Relaxed point defects in GeSi7O16 (P3121)

Each is one defect in a periodic cell, named by the atoms that it adds and removes. Nearby atoms may have rearranged, and its site needn't be the most stable one. Unless it was free, the lattice is the bulk crystal's, which may come from another functional.

One interstitial Li atom (Ge3LiO48Si21, charge -1), loosely relaxed in r2SCAN:
73
Lattice="-4.9322 -8.5428 0 -9.8644 0 0 0 0 -10.8687" pbc="T T T"
Si -5.945 -1.932 -10.861
Si -3.639 -6.238 -10.757
Ge -10.658 -2.172 -10.757
O -9.12 -3.135 -10.68
O -7.26 -5.794 -10.29
O -4.458 -1.733 -10.271
O -12.106 -6.042 -10.017
O -9.574 -6.743 -9.754
O -4.797 -6.632 -9.666
O -2.042 -2.642 -9.578
O -6.895 -2.347 -9.614
O -9.565 -1.223 -9.357
Si -8.493 -2.465 -9.314
Si -6.279 -6.241 -9.101
Si -3.5 -2.247 -9.066
Si -10.966 -6.527 -8.961
Li -4.793 -8.23 -8.367
O -6.676 -7.645 -8.353
O -4.15 -3.54 -8.352
O -11.326 -7.903 -8.281
O -8.752 -3.524 -8.11
O -6.173 -5.113 -7.965
O -3.462 -1.058 -7.959
O -10.773 -5.284 -7.94
Ge -7.479 -0.47 -7.315
Si -7.567 -8.447 -7.233
Si -9.89 -4.183 -7.18
Si -5.081 -4.181 -7.206
O -13.641 -7.599 -6.813
O -10.868 -3.039 -6.59
O -8.548 -7.389 -6.536
O -5.84 -3.057 -6.354
O -4.175 -5.07 -6.213
O -1.62 -0.547 -6.134
O -9.123 -4.873 -5.936
O -6.461 -0.516 -5.79
Si -13.484 -6.49 -5.658
Si -8.576 -6.269 -5.366
Si -10.961 -1.922 -5.432
O -11.956 -6.307 -5.152
Si -5.984 -1.922 -5.202
O -7.064 -6.014 -4.857
O -9.508 -1.664 -4.768
O -4.553 -1.68 -4.505
O -4.431 -6.881 -4.29
O -2.103 -2.46 -4.289
O -9.536 -6.788 -4.18
O -7.057 -2.483 -4.119
Si -11.094 -6.528 -3.803
Ge -6.003 -6.61 -3.605
Si -8.546 -2.198 -3.564
Si -3.493 -2.325 -3.482
O -6.583 -8.138 -3.007
O -4.089 -3.742 -2.977
O -9.124 -3.566 -2.965
O -11.594 -7.783 -2.922
O -11.214 -5.179 -2.934
O -8.482 -1.064 -2.407
O -5.986 -5.443 -2.3
O -3.335 -1.367 -2.201
Si -10.216 -4.293 -2.007
Si -12.459 -8.478 -1.76
Si -5.012 -4.267 -1.757
Si -2.385 -0.175 -1.674
O -11.179 -3.229 -1.291
O -9.397 -5.365 -1.121
O -5.918 -3.087 -1.132
O -8.271 -7.627 -0.998
O -13.403 -7.399 -1.008
O -6.506 -0.583 -0.684
O -4.08 -4.855 -0.577
O -1.281 -0.611 -0.592
Si -8.641 -6.34 -0.123

One interstitial Li atom (Ge3LiO48Si21, atomic moments summing to 0.7 μB), loosely relaxed in r2SCAN:
73
Lattice="-4.9322 -8.5428 0 -9.8644 0 0 0 0 -10.8687" pbc="T T T"
Si -6.018 -2.008 -10.862
Si -13.513 -6.333 -10.796
O -9.338 -2.126 -10.626
O -7.187 -5.907 -10.319
O -4.556 -1.753 -10.217
O -12.084 -6.176 -10.105
O -9.55 -6.738 -9.753
O -4.754 -6.737 -9.65
O -6.986 -2.566 -9.683
O -2.105 -2.583 -9.595
Si -8.536 -2.38 -9.239
Si -6.241 -6.332 -9.105
Si -10.983 -6.632 -9.007
Si -3.588 -2.263 -9.028
O -9.042 -3.709 -8.461
O -11.288 -8.071 -8.402
O -6.644 -7.737 -8.357
O -4.137 -3.611 -8.346
O -8.799 -1.07 -8.347
Li -4.751 -8.092 -8.127
O -6.146 -5.209 -7.96
O -10.935 -5.448 -7.9
O -3.502 -1.104 -7.908
Si -10.006 -4.283 -7.288
Si -7.556 -8.503 -7.224
Si -5.101 -4.22 -7.204
Ge -7.354 -0.393 -7.184
O -13.423 -7.521 -6.75
O -8.516 -7.412 -6.564
O -10.918 -3.111 -6.641
O -5.916 -3.047 -6.469
O -4.199 -5.043 -6.142
O -9.099 -4.89 -6.095
O -1.59 -0.601 -6.145
O -6.273 -0.448 -5.674
Si -13.424 -6.416 -5.568
Si -10.925 -1.991 -5.472
Si -8.555 -6.253 -5.438
Si -5.927 -1.967 -5.245
O -11.939 -6.171 -4.984
O -7.052 -5.95 -4.919
O -9.428 -1.759 -4.899
O -4.441 -1.904 -4.652
O -4.443 -6.929 -4.299
O -9.492 -6.777 -4.232
O -6.998 -2.523 -4.156
O -1.987 -2.472 -4.232
Si -11.019 -6.602 -3.724
Ge -6.016 -6.57 -3.655
Si -8.505 -2.251 -3.649
Si -3.427 -2.368 -3.505
O -6.656 -8.071 -3.044
O -9.111 -3.618 -3.041
O -11.552 -7.905 -2.94
O -3.946 -3.775 -2.901
O -11.038 -5.401 -2.648
O -8.508 -1.116 -2.495
O -5.967 -5.413 -2.351
O -3.459 -1.272 -2.307
Si -10.133 -4.268 -1.974
Si -7.557 -8.537 -1.786
Si -4.967 -4.292 -1.757
Si -7.558 -0.013 -1.796
O -11.215 -3.175 -1.449
O -8.509 -7.352 -1.249
O -5.883 -3.104 -1.174
O -13.457 -7.46 -1.087
O -9.26 -4.889 -0.757
O -6.613 -0.66 -0.649
O -4.103 -4.92 -0.543
O -1.67 -0.437 -0.543
Si -8.645 -6.219 -0.101
Ge -11.04 -2.062 -0.114

One interstitial Li atom (Ge9LiO144Si63, charge +1), loosely relaxed in r2SCAN:
217
Lattice="9.8644 0 -10.8687 -4.9322 8.5428 -10.8687 4.9322 8.5428 10.8687" pbc="T T T"
O 6.205 7.245 -18.686
Si 2.283 8.529 -18.086
O 6.212 9.831 -17.552
O 3.231 7.907 -16.934
Si 3.763 6.516 -16.303
Si 6.274 10.872 -16.31
O 5.23 6.764 -15.67
O 7.701 6.024 -15.102
O 5.399 10.306 -15.072
Si 6.228 6.273 -14.495
Ge 3.773 10.539 -14.49
O 5.719 4.878 -13.873
O 3.179 9.002 -13.926
O 8.184 9.151 -13.867
O 1.35 7.31 -13.253
O 6.298 7.396 -13.332
O 8.7 3.12 -13.16
O 3.74 11.695 -13.18
Si 4.762 4.256 -12.73
Si -2.598 8.496 -12.692
Si 2.249 8.526 -12.688
Si 7.241 8.542 -12.695
Si 4.767 12.82 -12.633
O 3.741 5.383 -12.181
O 8.679 13.929 -12.184
O 1.349 9.746 -12.119
O 8.824 5.416 -11.952
O 6.308 9.686 -12.043
O 5.693 3.694 -11.528
O -1.671 7.914 -11.502
O 8.175 7.91 -11.526
O 5.717 12.196 -11.488
O 3.173 8.067 -11.44
Si 6.231 2.303 -10.909
Ge 3.772 6.534 -10.868
Si 1.33 10.828 -10.914
Si 6.235 10.802 -10.871
Ge 8.705 15.078 -10.867
Si -1.124 6.548 -10.826
Si 8.711 6.568 -10.824
O 5.399 6.779 -10.295
O 7.702 11.051 -10.253
O 7.686 2.515 -10.231
O 0.35 6.777 -10.208
O 2.761 11.033 -10.215
O 0.274 10.351 -9.787
O 10.108 1.712 -9.698
O 5.233 10.303 -9.7
O 10.183 10.343 -9.745
O 2.79 5.933 -9.554
O 7.766 6.042 -9.619
O 7.722 14.485 -9.55
Si -1.161 10.528 -9.102
Si 8.717 10.54 -9.109
Si 8.651 2.003 -9.039
Si 6.26 6.21 -9.047
Si 1.303 6.253 -9.006
Si 3.776 10.54 -9.046
Si 6.232 14.8 -9.005
O -1.647 9.095 -8.568
O 8.257 9.086 -8.565
O 5.658 4.824 -8.478
O 10.596 13.362 -8.491
O 8.135 0.627 -8.387
O 0.739 4.888 -8.367
O 10.625 4.9 -8.398
O 3.253 9.153 -8.406
O 5.67 13.428 -8.382
O 3.8 3.081 -7.893
O 8.772 3.139 -7.894
O 1.36 7.392 -7.864
O 8.739 11.62 -7.903
O -1.145 11.654 -7.944
O 3.831 11.664 -7.879
O 6.207 7.253 -7.81
O 6.276 15.927 -7.85
Si 4.726 4.254 -7.276
Ge 7.238 8.543 -7.253
Si -0.206 12.81 -7.296
Si 9.664 12.794 -7.285
Si -0.196 4.283 -7.201
Si 9.68 4.289 -7.219
Ge -2.64 8.527 -7.235
Si 2.31 8.536 -7.246
Si 4.74 12.822 -7.212
O 6.215 9.831 -6.682
O 6.272 1.134 -6.595
O 3.82 5.411 -6.604
O -1.124 5.454 -6.581
O 8.764 5.47 -6.611
O 1.357 9.687 -6.64
O 11.247 9.693 -6.626
O 3.811 13.996 -6.598
O 8.758 13.951 -6.617
O 5.662 3.648 -6.107
O 3.228 7.914 -6.067
O 0.726 12.186 -6.145
O 10.602 12.191 -6.117
O 0.728 3.714 -5.989
O 10.616 3.717 -6.025
O 5.668 12.255 -6.006
O -1.606 7.985 -5.936
O 8.263 7.997 -5.947
Si 6.227 2.285 -5.466
Si 1.294 10.824 -5.496
Si 11.165 10.828 -5.479
Si 1.342 2.333 -5.42
Si -1.148 6.535 -5.378
Si 3.763 6.529 -5.433
Si 8.729 6.55 -5.399
Si 6.279 10.871 -5.441
Si 3.798 15.072 -5.387
O 2.78 11.163 -4.956
O 7.717 2.606 -4.928
O -2.087 11.034 -4.875
O 7.781 11.032 -4.87
O 2.84 2.515 -4.836
O 10.191 6.735 -4.757
O 5.226 6.79 -4.799
O 5.261 15.265 -4.751
O 0.314 6.73 -4.725
O 7.701 6.038 -4.261
O 12.635 6.019 -4.261
O 0.347 10.3 -4.291
O 10.218 10.293 -4.281
O 2.78 14.547 -4.251
O 7.709 14.549 -4.253
O 5.282 1.785 -4.244
O 2.777 6.023 -4.24
O 5.401 10.298 -4.204
Si -1.13 10.516 -3.666
Si 8.739 10.515 -3.664
Ge 3.772 10.561 -3.652
Si 3.8 1.987 -3.641
Si 1.323 6.233 -3.575
Si 11.18 6.226 -3.586
Si 6.242 6.31 -3.641
Si 1.311 14.787 -3.641
Si 6.255 14.758 -3.585
O 3.14 9.028 -3.101
O 3.257 0.626 -2.969
O 10.625 4.838 -2.97
O 5.704 4.925 -3.003
O 13.038 8.994 -3.046
O 8.193 9.15 -2.992
O 0.783 13.401 -3.018
O 5.7 13.371 -2.968
O 0.795 4.84 -2.927
O 3.859 3.112 -2.464
O 6.312 7.405 -2.452
O -1.073 11.624 -2.496
O 8.795 11.626 -2.497
O 1.395 15.907 -2.474
O 1.374 7.307 -2.351
O 11.207 7.315 -2.38
O 3.742 11.69 -2.32
Si 4.817 4.256 -1.858
Si -0.17 12.796 -1.863
Si -0.167 4.262 -1.765
Si 7.265 8.548 -1.809
Si 12.1 8.532 -1.806
Si 2.238 8.575 -1.843
Si 4.767 12.815 -1.767
O 1.356 1.071 -1.166
O 3.765 5.319 -1.168
O 6.315 9.684 -1.165
O 1.338 9.767 -1.245
O 11.205 9.754 -1.243
O 8.797 5.449 -1.126
O 3.865 13.984 -1.129
O 5.745 3.689 -0.669
O 0.764 12.245 -0.658
O 0.837 3.61 -0.628
O 8.191 7.927 -0.632
O 3.226 8.145 -0.616
O 13.037 8.07 -0.566
O 5.716 12.196 -0.619
Si 1.236 2.148 0.002
Li 2.517 4.357 -0.001
Si 8.747 6.566 0.036
Ge 3.843 6.662 -0.001
Si 6.239 10.806 0.001
Si 1.312 10.86 -0.036
O 2.703 2.528 0.632
O 5.436 6.872 0.614
O 2.768 11.059 0.634
O 7.702 11.054 0.623
O 0.47 15.327 0.57
O 0.322 6.817 0.667
O 10.22 6.788 0.658
O 10.177 10.343 1.132
O 2.722 5.917 1.167
O 7.784 6.042 1.243
O 5.23 10.31 1.167
O 2.844 14.581 1.246
Si 6.303 6.229 1.841
Si 8.713 10.541 1.77
Si 3.771 10.566 1.809
Si 1.339 14.746 1.81
Si 1.276 6.297 1.857
O 8.25 9.09 2.32
O 5.633 4.849 2.35
O 3.263 9.165 2.448
O 1.414 7.401 3
O 3.831 11.668 2.996
O 6.242 7.239 3.098
Ge 7.258 8.547 3.649
Si 2.346 8.56 3.635
O 3.816 5.421 4.238
O 6.226 9.833 4.212
O 3.265 7.925 4.801
O 8.272 7.991 4.956
Si 3.766 6.524 5.434
O 2.79 11.147 5.946
O 5.236 6.747 6.065
O 5.407 10.297 6.691
Ge 3.772 10.52 7.245

One interstitial Be atom (BeGe3O48Si21, charge +2), loosely relaxed in r2SCAN:
73
Lattice="-4.9322 -8.5428 0 -9.8644 0 0 0 0 -10.8687" pbc="T T T"
Si -3.639 -6.265 -10.865
Be -2.429 -4.163 -10.86
Ge -1.152 -1.978 -10.863
Si -6.115 -1.986 -10.842
O -7.127 -6.042 -10.178
O -12.057 -5.707 -10.217
O -9.443 -1.757 -10.245
O -4.665 -1.701 -10.183
O -9.638 -6.68 -9.798
O -2.383 -2.856 -9.84
O -4.654 -6.659 -9.723
O -7.07 -2.522 -9.65
Si -11.038 -6.454 -9.074
Si -6.113 -6.506 -9.012
Si -8.535 -2.351 -9.013
Si -3.746 -2.285 -9.004
O -11.701 -7.868 -8.705
O -9.171 -3.729 -8.478
O -6.521 -7.949 -8.424
O -4.281 -3.64 -8.356
O -3.427 -1.152 -7.939
O -10.997 -5.439 -7.837
O -6.067 -5.425 -7.818
O -8.596 -1.286 -7.807
Ge -12.536 -8.499 -7.278
Si -7.489 -8.513 -7.251
Si -10.056 -4.266 -7.219
Si -5.185 -4.251 -7.144
O -8.419 -7.328 -6.68
O -13.551 -7.219 -6.691
O -10.979 -3.091 -6.616
O -6.125 -3.086 -6.546
O -9.115 -4.865 -6.063
O -4.212 -4.802 -5.973
O -1.709 -0.588 -6.038
O -6.507 -0.507 -6.035
Si -8.526 -6.247 -5.473
Si -3.595 -6.198 -5.434
Si -1.179 -1.982 -5.431
Si -6.12 -1.947 -5.391
O -11.946 -6.037 -4.883
O -7.081 -5.88 -4.829
O -4.637 -1.772 -4.78
O -9.575 -1.705 -4.828
O -9.505 -6.838 -4.322
O -4.442 -6.805 -4.191
O -2.163 -2.497 -4.246
O -7.133 -2.393 -4.205
Si -10.981 -6.61 -3.716
Ge -6.054 -6.565 -3.593
Si -3.639 -2.288 -3.634
Si -8.618 -2.163 -3.623
O -6.712 -8.088 -3.062
O -11.55 -7.965 -3.044
O -4.173 -3.694 -3.015
O -9.232 -3.505 -2.954
O -10.899 -5.528 -2.498
O -3.609 -1.253 -2.374
O -8.593 -1.055 -2.438
O -5.915 -5.535 -2.16
Si -10.002 -4.368 -1.869
Si -12.47 -8.533 -1.849
Si -5.044 -4.24 -1.789
Si -2.723 -0.018 -1.847
O -8.523 -7.372 -1.205
O -13.316 -7.329 -1.145
O -5.969 -3.146 -1.09
O -11.171 -3.489 -1.008
O -8.986 -4.858 -0.726
O -6.643 -0.646 -0.679
O -3.891 -4.728 -0.629
O -1.745 -0.51 -0.622
Si -8.541 -6.252 -0.036

One interstitial Be atom (BeGe3O48Si21), loosely relaxed in r2SCAN:
73
Lattice="-4.9322 -8.5428 0 -9.8644 0 0 0 0 -10.8687" pbc="T T T"
O -9.458 -2.066 -10.285
O -4.548 -1.86 -10.289
O -12.095 -6.138 -10.207
O -7.154 -5.8 -10.229
O -9.556 -6.742 -9.802
O -4.77 -6.671 -9.695
O -6.952 -2.677 -9.711
O -1.975 -2.341 -9.728
Ge -0.767 -0.682 -9.607
Si -10.998 -6.587 -9.115
Si -8.43 -2.538 -9.104
Si -3.461 -2.171 -9.136
Si -6.17 -6.167 -9.012
O -11.379 -8.047 -8.522
O -8.955 -3.88 -8.382
O -3.837 -3.482 -8.283
O -6.823 -7.318 -8.098
O -3.465 -0.894 -8.144
O -5.938 -4.949 -8.017
O -8.485 -1.37 -7.953
O -10.981 -5.473 -7.939
Si -10.031 -4.357 -7.258
Ge -7.535 -0.061 -7.275
Si -7.642 -8.384 -7.206
Si -4.892 -4.045 -7.207
O -13.556 -7.314 -6.809
O -10.898 -3.111 -6.702
O -5.744 -2.865 -6.531
O -8.775 -7.571 -6.419
O -1.684 -0.609 -6.214
O -4.11 -4.866 -6.057
O -9.231 -5.002 -6.015
O -6.66 -0.525 -5.84
Si -13.455 -6.302 -5.537
Si -1.189 -1.996 -5.528
Si -8.686 -6.362 -5.349
Si -6.077 -1.921 -5.265
O -11.947 -6.236 -4.964
O -7.14 -6.107 -4.946
O -9.624 -1.744 -4.816
O -4.726 -1.611 -4.453
O -2.262 -2.505 -4.434
O -4.479 -6.854 -4.306
O -7.183 -2.611 -4.312
O -9.557 -6.848 -4.085
Ge -6.083 -6.644 -3.665
Si -8.65 -2.363 -3.667
Si -11.107 -6.69 -3.648
Si -3.589 -2.309 -3.534
O -9.231 -3.779 -3.167
O -4.131 -3.759 -3.056
O -6.568 -8.185 -3.028
O -11.682 -8.04 -2.978
O -11.155 -5.545 -2.534
O -6.082 -5.455 -2.391
O -8.533 -1.31 -2.434
O -3.359 -1.368 -2.242
Si -10.16 -4.398 -1.972
Si -5.053 -4.329 -1.857
Si -7.634 -0.138 -1.783
Si -2.405 -0.18 -1.702
O -11.097 -3.317 -1.337
O -5.954 -3.149 -1.238
O -13.51 -7.565 -1.061
O -8.226 -7.554 -1.033
O -9.111 -5.056 -0.917
O -4.116 -4.961 -0.703
O -6.65 -0.723 -0.631
O -1.334 -0.745 -0.624
Be -10.951 -2.358 -0.248
Si -8.521 -6.282 -0.085
Si -3.677 -6.335 -0.001
Si -6.018 -2.084 -0.033

One interstitial Be atom (BeGe3O48Si21, charge +1, atomic moments summing to 0.8 μB), loosely relaxed in r2SCAN:
73
Lattice="-4.9322 -8.5428 0 -9.8644 0 0 0 0 -10.8687" pbc="T T T"
Si -6.156 -1.986 -10.809
O -12.067 -5.72 -10.255
O -7.163 -6.019 -10.178
O -4.73 -1.718 -10.115
O -2.335 -2.824 -10.013
O -9.658 -6.66 -9.765
O -4.664 -6.635 -9.78
O -9.648 -1.443 -9.789
O -7.208 -2.523 -9.71
Si -11.083 -6.441 -9.084
Si -3.617 -2.302 -9.106
Si -6.1 -6.451 -9.041
Si -8.599 -2.303 -8.915
O -11.729 -7.86 -8.68
O -9.206 -3.732 -8.458
O -6.428 -7.871 -8.381
O -4.137 -3.636 -8.369
O -3.286 -1.171 -8.031
O -6.026 -5.32 -7.889
O -11.068 -5.422 -7.843
O -8.393 -1.446 -7.561
Si -7.424 -8.522 -7.301
Ge -12.492 -8.505 -7.219
Si -10.094 -4.279 -7.216
Si -5.091 -4.203 -7.186
O -8.408 -7.359 -6.765
O -13.588 -7.276 -6.66
O -10.98 -3.105 -6.56
O -5.983 -3.014 -6.559
O -9.158 -4.934 -6.081
O -4.179 -4.824 -5.996
O -1.695 -0.583 -6.038
O -6.427 -0.437 -5.971
Si -8.545 -6.322 -5.532
Si -3.615 -6.227 -5.428
Si -1.183 -1.972 -5.401
Si -6.075 -1.911 -5.374
O -11.959 -6.115 -4.887
O -7.117 -5.949 -4.853
O -9.592 -1.689 -4.774
O -4.633 -1.704 -4.691
O -9.517 -7.002 -4.434
O -7.142 -2.425 -4.259
O -4.477 -6.788 -4.176
O -2.174 -2.468 -4.219
Si -10.959 -6.74 -3.774
Ge -6.095 -6.576 -3.58
Si -8.612 -2.222 -3.618
Si -3.63 -2.249 -3.565
O -11.559 -8.076 -3.09
O -6.708 -8.085 -2.972
O -4.201 -3.666 -3.014
O -9.221 -3.587 -3.004
O -10.772 -5.697 -2.565
O -8.551 -1.145 -2.398
O -3.589 -1.239 -2.294
O -5.982 -5.483 -2.198
Si -10.053 -4.428 -1.919
Si -5.076 -4.221 -1.794
Si -7.531 -0.024 -1.848
Si -7.674 -8.52 -1.739
O -13.313 -7.332 -1.198
O -8.598 -7.304 -1.223
O -11.318 -3.654 -1.228
O -5.988 -3.12 -1.087
O -9.051 -4.818 -0.705
O -3.934 -4.738 -0.663
O -6.639 -0.62 -0.646
O -1.887 -0.381 -0.424
Ge -10.789 -1.867 -0.216
Be -2.412 -4.104 -0.092
Si -3.638 -6.256 -0.045
Si -8.589 -6.209 -0.026

One interstitial C atom (CGe3O48Si21, charge +2), loosely relaxed in r2SCAN:
73
Lattice="-4.9322 -8.5428 0 -9.8644 0 0 0 0 -10.8687" pbc="T T T"
Ge -11.017 -2.044 -10.787
Si -5.939 -2.296 -10.628
O -12.09 -6.015 -10.291
O -9.366 -1.775 -10.281
O -7.141 -5.999 -10.152
O -4.483 -2.065 -10.082
O -9.631 -6.781 -9.803
O -4.676 -6.767 -9.734
O -7.037 -2.558 -9.54
O -2.031 -2.753 -9.445
Si -11.08 -6.528 -9.125
Si -6.117 -6.552 -9.024
Si -8.571 -2.359 -9.001
Si -3.493 -2.468 -8.834
O -11.605 -7.981 -8.633
O -9.164 -3.751 -8.466
O -6.581 -7.971 -8.415
O -4.066 -3.792 -8.126
O -11.011 -5.505 -7.886
O -6.044 -5.451 -7.833
O -8.602 -1.312 -7.775
O -3.513 -1.222 -7.828
Si -10.086 -4.33 -7.262
Ge -7.556 -0.029 -7.246
Si -2.578 -0.047 -7.244
Si -5.176 -4.328 -7.076
O -8.483 -7.434 -6.679
O -11.046 -3.206 -6.61
O -13.504 -7.329 -6.531
O -6.083 -3.113 -6.524
O -9.11 -4.929 -6.111
O -1.65 -0.643 -6.059
O -6.452 -0.532 -5.995
O -4.417 -4.957 -5.768
Si -8.527 -6.312 -5.537
Si -11.016 -2.061 -5.462
Si -13.399 -6.224 -5.385
Si -6.022 -1.966 -5.375
O -7.002 -6.076 -4.98
O -9.493 -1.899 -4.953
O -11.916 -5.841 -4.916
O -4.534 -1.796 -4.785
O -9.478 -6.812 -4.316
O -2.084 -2.485 -4.202
O -7.021 -2.359 -4.162
O -4.287 -6.92 -3.941
Si -10.925 -6.411 -3.751
Si -8.548 -2.191 -3.686
Ge -6.112 -6.553 -3.584
Si -3.556 -2.252 -3.588
O -11.752 -7.716 -3.205
O -6.49 -8.087 -2.883
O -4.118 -3.631 -2.941
O -8.968 -3.508 -2.88
Si -13.278 -7.875 -2.72
O -8.72 -0.873 -2.719
O -10.817 -5.365 -2.553
O -6.092 -5.31 -2.386
O -3.571 -1.129 -2.406
Si -9.972 -4.199 -1.827
Si -5.091 -4.187 -1.798
Si -2.633 -0.001 -1.733
O -13.59 -7.193 -1.314
O -11.059 -3.136 -1.28
O -8.437 -7.273 -1.241
O -6.053 -3.034 -1.155
C -10.944 -8.076 -0.798
O -9.089 -4.807 -0.615
O -4.24 -4.76 -0.552
O -6.261 -0.617 -0.418
O -1.851 -0.528 -0.426
Si -8.56 -6.203 -0.01
Si -3.713 -6.189 -0.015

One interstitial C atom (CGe3O48Si21, charge +4), loosely relaxed in r2SCAN:
73
Lattice="-4.9322 -8.5428 0 -9.8644 0 0 0 0 -10.8687" pbc="T T T"
C -9.777 -3.872 -10.758
Si -8.691 -6.519 -10.742
O -12.084 -6.087 -10.229
O -4.666 -1.576 -10.198
O -7.303 -6.085 -10.101
O -9.453 -1.063 -10.076
O -7.153 -2.398 -9.954
Ge -1.312 -0.849 -9.985
O -4.753 -6.757 -9.816
O -9.724 -6.925 -9.616
O -9.42 -3.609 -9.585
O -2.192 -2.277 -9.521
Si -8.531 -2.093 -9.254
Si -6.134 -6.506 -9.069
Si -11.243 -6.776 -9.042
Si -3.765 -2.2 -9.014
O -11.81 -8.231 -8.636
O -6.597 -8.123 -8.585
O -4.274 -3.637 -8.513
O -11.259 -5.773 -7.761
O -6.046 -5.505 -7.835
O -3.713 -1.121 -7.797
O -8.503 -1.757 -7.689
Si -5.076 -4.311 -7.276
Ge -7.601 -0.315 -7.159
Si -2.591 -0.165 -7.186
O -8.179 -7.409 -6.565
O -13.576 -7.606 -6.518
O -5.928 -3.198 -6.504
Si -10.866 -5.014 -6.428
O -3.998 -4.986 -6.268
O -11.268 -3.479 -6.319
O -1.538 -0.88 -6.224
O -9.322 -5.129 -6.035
O -6.378 -0.635 -5.97
Si -13.466 -6.343 -5.535
Si -8.425 -6.322 -5.403
Si -10.968 -2.18 -5.363
Si -5.891 -2.063 -5.353
O -11.76 -6 -5.182
O -9.423 -2.011 -4.917
O -7.025 -5.772 -4.846
O -4.402 -1.823 -4.775
O -9.413 -6.911 -4.225
O -6.911 -2.482 -4.168
O -4.349 -6.622 -4.149
O -1.951 -2.419 -3.999
Si -10.921 -6.609 -3.784
Si -8.413 -2.245 -3.677
Ge -6.002 -6.419 -3.567
Si -3.5 -2.278 -3.515
O -11.707 -7.828 -3.178
O -6.752 -7.935 -3.115
O -4.017 -3.705 -2.966
O -8.899 -3.649 -2.932
O -10.985 -5.355 -2.702
O -8.525 -1.098 -2.546
O -3.543 -1.186 -2.308
O -6.038 -5.332 -2.216
Si -9.997 -4.321 -2.074
Si -12.561 -8.446 -1.922
Si -7.652 -8.425 -1.87
Si -4.997 -4.172 -1.762
O -13.484 -7.295 -1.272
O -8.688 -7.28 -1.277
O -5.886 -2.931 -1.266
O -10.476 -3.246 -0.753
O -6.591 -0.441 -0.798
O -4.083 -4.759 -0.562
O -1.745 -0.098 -0.586
O -9.318 -4.991 -0.537
Si -3.676 -6.23 -0.056
Si -6.044 -1.808 -0.139

One interstitial C atom (CGe3O48Si21), loosely relaxed in r2SCAN:
73
Lattice="-4.9322 -8.5428 0 -9.8644 0 0 0 0 -10.8687" pbc="T T T"
O -7.15 -6.01 -10.258
O -9.109 -0.467 -10.282
O -12.012 -6.013 -10.213
O -4.599 -1.769 -10.207
C -9.448 -1.603 -10.088
O -9.559 -6.794 -9.759
O -4.659 -6.567 -9.739
O -6.978 -2.64 -9.688
O -2.236 -2.824 -9.638
Si -11.009 -6.588 -9.095
Si -6.126 -6.482 -9.092
Si -3.649 -2.347 -9.028
Si -8.368 -2.522 -8.884
O -11.481 -8.043 -8.566
O -6.55 -7.921 -8.478
O -9.004 -3.913 -8.4
O -4.282 -3.646 -8.329
O -10.962 -5.539 -7.857
O -6.124 -5.419 -7.864
O -3.465 -1.184 -7.926
O -8.367 -1.515 -7.623
Si -2.531 -0.031 -7.309
Si -10.021 -4.396 -7.216
Si -5.19 -4.297 -7.173
Ge -7.501 -0.052 -7.214
O -8.417 -7.439 -6.672
O -13.535 -7.348 -6.696
O -10.88 -3.168 -6.616
O -6.132 -3.151 -6.523
O -1.588 -0.655 -6.147
O -9.145 -4.994 -6.008
O -4.229 -4.918 -6.016
O -6.446 -0.535 -5.911
Si -8.528 -6.378 -5.464
Si -13.462 -6.297 -5.458
Si -10.96 -2.031 -5.456
Si -6.059 -2.011 -5.369
O -11.941 -6.148 -4.923
O -7.063 -6.035 -4.879
O -4.544 -1.87 -4.863
O -9.516 -1.775 -4.776
O -9.5 -6.978 -4.319
O -2.111 -2.505 -4.286
O -4.44 -6.877 -4.203
O -7.045 -2.441 -4.164
Si -10.973 -6.676 -3.723
Si -3.583 -2.317 -3.654
Ge -6.043 -6.607 -3.581
Si -8.536 -2.244 -3.577
O -6.631 -8.124 -2.967
O -11.535 -8.01 -3.014
O -9.038 -3.655 -2.98
O -4.132 -3.708 -3.043
O -10.874 -5.522 -2.605
O -3.657 -1.188 -2.492
O -8.528 -1.132 -2.39
O -6.035 -5.413 -2.309
Si -10.061 -4.322 -1.922
Si -12.475 -8.525 -1.8
Si -5.035 -4.242 -1.812
Si -2.762 -0.022 -1.822
O -11.165 -3.238 -1.448
O -8.556 -7.297 -1.298
O -13.33 -7.275 -1.228
O -5.961 -3.072 -1.205
O -9.191 -4.849 -0.65
O -4.045 -4.783 -0.661
O -6.621 -0.629 -0.625
O -2.001 -0.596 -0.529
Si -8.598 -6.241 -0.062
Ge -1.268 -2.132 -0.075
Si -3.595 -6.194 -0.023
Si -6.046 -2.003 0
